Relaxed structures from a DFT study of these cases:
- As in place of one Si atom in the top plane of the Si-terminated NiSi2(111) surface
- As in place of one Si atom 1.4 Å below the Si-terminated NiSi2(111) surface
- As in place of one Si atom 3.0 Å below the Si-terminated NiSi2(111) surface
- As in place of one Si atom 4.6 Å below the Si-terminated NiSi2(111) surface

They can include metastable forms, forms that only their symmetry keeps from distorting, and reference structures, such as a clean host or a free molecule. Many lattices were held, and may come from another functional. Learned potentials proposed many of the starting structures, and made any amorphous part.

A slab (1 As, 16 Ni and 31 Si atoms), relaxed in rev-vdW-DF2 with the first 16 atoms held:
48
Lattice="7.6835 0 0 -3.8417 6.6541 0 0 0 24.5" pbc="T T F"
Si 0 2.218 5.5
Si 3.842 2.218 5.5
Si -1.921 5.545 5.5
Si 1.921 5.545 5.5
Ni 1.921 1.109 6.284
Ni 5.763 1.109 6.284
Ni 0 4.436 6.284
Ni 3.842 4.436 6.284
Si 0 0 7.068
Si 3.842 0 7.068
Si -1.921 3.327 7.068
Si 1.921 3.327 7.068
Si 1.921 1.109 8.637
Si 5.763 1.109 8.637
Si 0 4.436 8.637
Si 3.842 4.436 8.637
Ni 0 0 9.413
Ni -1.919 3.328 9.423
Ni 1.919 3.328 9.423
Ni 0 6.652 9.423
Si 0 2.216 10.225
Si 3.842 2.218 10.225
Si -1.923 5.546 10.225
Si 1.923 5.546 10.225
Si 0 0 11.771
Si -1.919 3.328 11.785
Si 1.919 3.328 11.784
Si 0 6.652 11.785
Ni 0 2.206 12.579
Ni 3.842 2.218 12.571
Ni -1.932 5.552 12.579
Ni 1.932 5.552 12.579
Si 1.926 1.112 13.356
Si 5.759 1.112 13.356
Si 0 4.436 13.357
Si 3.842 4.431 13.356
Si 3.842 2.218 14.945
Si 0.001 2.221 14.962
Si -1.918 5.544 14.962
Si 1.92 5.544 14.962
Ni 1.931 1.115 15.658
Ni 5.754 1.115 15.658
Ni 0.001 4.437 15.679
Ni 3.842 4.425 15.658
Si 3.842 0 16.411
Si -1.919 3.328 16.411
Si 1.921 3.328 16.411
As 0 0 16.663

A slab (1 As, 16 Ni and 31 Si atoms), relaxed in rev-vdW-DF2 with the first 16 atoms held:
48
Lattice="7.6835 0 0 -3.8417 6.6541 0 0 0 24.5" pbc="T T F"
Si 0 2.218 5.5
Si 3.842 2.218 5.5
Si -1.921 5.545 5.5
Si 1.921 5.545 5.5
Ni 1.921 1.109 6.284
Ni 5.763 1.109 6.284
Ni 0 4.436 6.284
Ni 3.842 4.436 6.284
Si 0 0 7.068
Si 3.842 0 7.068
Si -1.921 3.327 7.068
Si 1.921 3.327 7.068
Si 1.921 1.109 8.637
Si 5.763 1.109 8.637
Si 0 4.436 8.637
Si 3.842 4.436 8.637
Ni -0.001 0 9.422
Ni 3.842 0 9.422
Ni -1.921 3.327 9.428
Ni 1.921 3.328 9.422
Si 0.002 2.217 10.224
Si 3.84 2.217 10.224
Si -1.921 5.547 10.224
Si 1.921 5.545 10.222
Si 3.844 -0.001 11.782
Si -1.92 3.328 11.779
Si 1.921 3.33 11.782
Si 3.84 6.653 11.782
Ni 0.006 2.216 12.576
Ni 3.837 2.216 12.576
Ni 1.921 5.546 12.551
Ni -1.92 5.552 12.576
Si 1.921 1.11 13.357
Si 5.763 1.155 13.351
Si -0.038 4.414 13.35
Si 3.882 4.414 13.35
Si 0.002 2.219 14.963
Si 3.843 2.219 14.963
Si -1.919 5.547 14.963
As 1.923 5.547 14.981
Ni 1.923 1.11 15.673
Ni 5.765 1.158 15.726
Ni -0.037 4.415 15.725
Ni 3.884 4.414 15.726
Si 0.052 0.03 16.477
Si 3.794 0.03 16.477
Si -1.918 3.33 16.453
Si 1.923 3.271 16.477

A slab (1 As, 16 Ni and 31 Si atoms), relaxed in rev-vdW-DF2 with the first 16 atoms held:
48
Lattice="7.6835 0 0 -3.8417 6.6541 0 0 0 24.5" pbc="T T F"
Si 0 2.218 5.5
Si 3.842 2.218 5.5
Si -1.921 5.545 5.5
Si 1.921 5.545 5.5
Ni 1.921 1.109 6.284
Ni 5.763 1.109 6.284
Ni 0 4.436 6.284
Ni 3.842 4.436 6.284
Si 0 0 7.068
Si 3.842 0 7.068
Si -1.921 3.327 7.068
Si 1.921 3.327 7.068
Si 1.921 1.109 8.637
Si 5.763 1.109 8.637
Si 0 4.436 8.637
Si 3.842 4.436 8.637
Ni 0.009 0.005 9.416
Ni 3.833 0.005 9.416
Ni -1.921 3.327 9.424
Ni 1.921 3.317 9.416
Si -0.006 2.222 10.239
Si 3.848 2.221 10.239
Si -1.921 5.538 10.239
Si 1.921 5.545 10.19
Si -1.92 3.327 11.815
Si 1.922 3.331 11.782
Si 0.004 6.652 11.782
Si 3.839 6.652 11.782
Ni 1.922 5.545 12.477
Ni -0.013 2.226 12.574
Ni 3.856 2.226 12.575
Ni -1.92 5.53 12.575
Si 1.922 1.109 13.299
Si 5.764 1.013 13.404
Si 0.084 4.484 13.404
Si 3.759 4.484 13.404
Si -0.053 2.249 14.911
Si 3.898 2.25 14.911
Si -1.92 5.481 14.911
Ni 1.923 1.108 15.594
Ni 5.764 1.118 15.73
Ni -0.005 4.432 15.73
Ni 3.849 4.433 15.731
Si 3.763 0.046 16.249
Si 0.083 0.048 16.253
Si 1.922 3.232 16.253
Si -1.92 3.328 16.501
As 1.923 5.545 17.174

A slab (1 As, 16 Ni and 31 Si atoms), relaxed in rev-vdW-DF2 with the first 16 atoms held:
48
Lattice="7.6835 0 0 -3.8417 6.6541 0 0 0 24.5" pbc="T T F"
Si 0 2.218 5.5
Si 3.842 2.218 5.5
Si -1.921 5.545 5.5
Si 1.921 5.545 5.5
Ni 1.921 1.109 6.284
Ni 5.763 1.109 6.284
Ni 0 4.436 6.284
Ni 3.842 4.436 6.284
Si 0 0 7.068
Si 3.842 0 7.068
Si -1.921 3.327 7.068
Si 1.921 3.327 7.068
Si 1.921 1.109 8.637
Si 5.763 1.109 8.637
Si 0 4.436 8.637
Si 3.842 4.436 8.637
Ni 0.011 0.003 9.423
Ni 3.83 0.003 9.423
Ni 1.921 3.321 9.398
Ni 5.763 3.325 9.428
Si 0 2.224 10.233
Si 3.841 2.224 10.233
Si 1.921 5.544 10.183
Si -1.921 5.533 10.258
Si 1.92 3.345 11.763
Si 5.762 3.324 11.83
Si -3.836 6.651 11.799
Si -0.007 6.651 11.799
Ni 1.92 5.552 12.465
Ni 0.015 2.235 12.56
Ni 3.826 2.235 12.56
Ni -1.922 5.516 12.609
Si 1.92 1.092 13.333
Si 5.762 1.054 13.353
Si 0.097 4.486 13.418
Si 3.743 4.486 13.418
Si 0.024 2.274 14.904
Si 3.817 2.274 14.905
Si -1.922 5.416 14.97
Ni 1.92 0.965 15.64
Ni 5.762 1.284 15.607
Ni 0.091 4.416 15.752
Ni 3.749 4.416 15.752
Si 3.94 0.007 16.124
Si 7.583 0.007 16.124
Si 1.92 3.01 16.484
Si -1.922 3.385 16.5
As 1.92 5.181 17.349

A slab (1 As, 16 Ni and 31 Si atoms), relaxed in rev-vdW-DF2 with the first 16 atoms held:
48
Lattice="7.6835 0 0 -3.8417 6.6541 0 0 0 24.5" pbc="T T F"
Si 0 2.218 5.5
Si 3.842 2.218 5.5
Si -1.921 5.545 5.5
Si 1.921 5.545 5.5
Ni 1.921 1.109 6.284
Ni 5.763 1.109 6.284
Ni 0 4.436 6.284
Ni 3.842 4.436 6.284
Si 0 0 7.068
Si 3.842 0 7.068
Si -1.921 3.327 7.068
Si 1.921 3.327 7.068
Si 1.921 1.109 8.637
Si 5.763 1.109 8.637
Si 0 4.436 8.637
Si 3.842 4.436 8.637
Ni 0 0 9.411
Ni 3.842 0.002 9.427
Ni 1.922 3.326 9.427
Ni 5.761 3.326 9.427
Si 0 2.215 10.239
Si 3.842 2.218 10.245
Si -1.924 5.547 10.239
Si 1.924 5.547 10.239
Si 0 0 11.766
Si 3.842 0.037 11.776
Si 1.954 3.308 11.776
Si 5.73 3.308 11.776
Ni 0 2.158 12.587
Ni 3.842 2.218 12.621
Ni -1.973 5.575 12.587
Ni 1.973 5.575 12.587
Si 1.92 1.108 13.404
Si 5.764 1.108 13.404
As 0 4.436 13.395
Si 3.842 4.437 13.404
Si 0.001 2.169 15.028
Si 3.843 2.218 14.993
Si -1.962 5.569 15.028
Si 1.964 5.569 15.028
Ni 1.932 1.114 15.734
Ni 5.754 1.114 15.734
Ni 3.843 4.424 15.734
Ni 0.001 4.435 15.796
Si -1.915 3.329 16.441
Si 1.918 3.329 16.441
Si 0.001 6.648 16.441
Si 0.001 -0.001 16.502

A slab (1 As, 16 Ni and 31 Si atoms), relaxed in rev-vdW-DF2 with the first 16 atoms held:
48
Lattice="7.6835 0 0 -3.8417 6.6541 0 0 0 24.5" pbc="T T F"
Si 0 2.218 5.5
Si 3.842 2.218 5.5
Si -1.921 5.545 5.5
Si 1.921 5.545 5.5
Ni 1.921 1.109 6.284
Ni 5.763 1.109 6.284
Ni 0 4.436 6.284
Ni 3.842 4.436 6.284
Si 0 0 7.068
Si 3.842 0 7.068
Si -1.921 3.327 7.068
Si 1.921 3.327 7.068
Si 1.921 1.109 8.637
Si 5.763 1.109 8.637
Si 0 4.436 8.637
Si 3.842 4.436 8.637
Ni 0 0 9.383
Ni 3.842 0.007 9.423
Ni 1.927 3.323 9.423
Ni 5.756 3.323 9.423
Si 3.841 2.218 10.248
Si 0 2.26 10.22
Si -1.885 5.524 10.22
Si 1.884 5.524 10.22
As 7.682 0 11.807
Si -1.921 3.328 11.798
Si 1.918 3.328 11.798
Si -0.002 6.653 11.798
Ni 3.839 2.218 12.609
Ni -0.002 2.275 12.64
Ni -1.873 5.517 12.64
Ni 1.869 5.517 12.64
Si 1.953 1.129 13.427
Si 5.725 1.129 13.428
Si -0.003 4.436 13.43
Si 3.839 4.396 13.427
Si -0.005 2.221 15.006
Si 3.837 2.219 15
Si -1.924 5.544 15.006
Si 1.913 5.544 15.006
Ni 1.918 1.111 15.735
Ni 5.754 1.111 15.736
Ni -0.006 4.437 15.749
Ni 3.836 4.434 15.735
Si 7.678 0.001 16.446
Si 3.836 -0.001 16.458
Si 1.914 3.328 16.458
Si 5.757 3.329 16.459
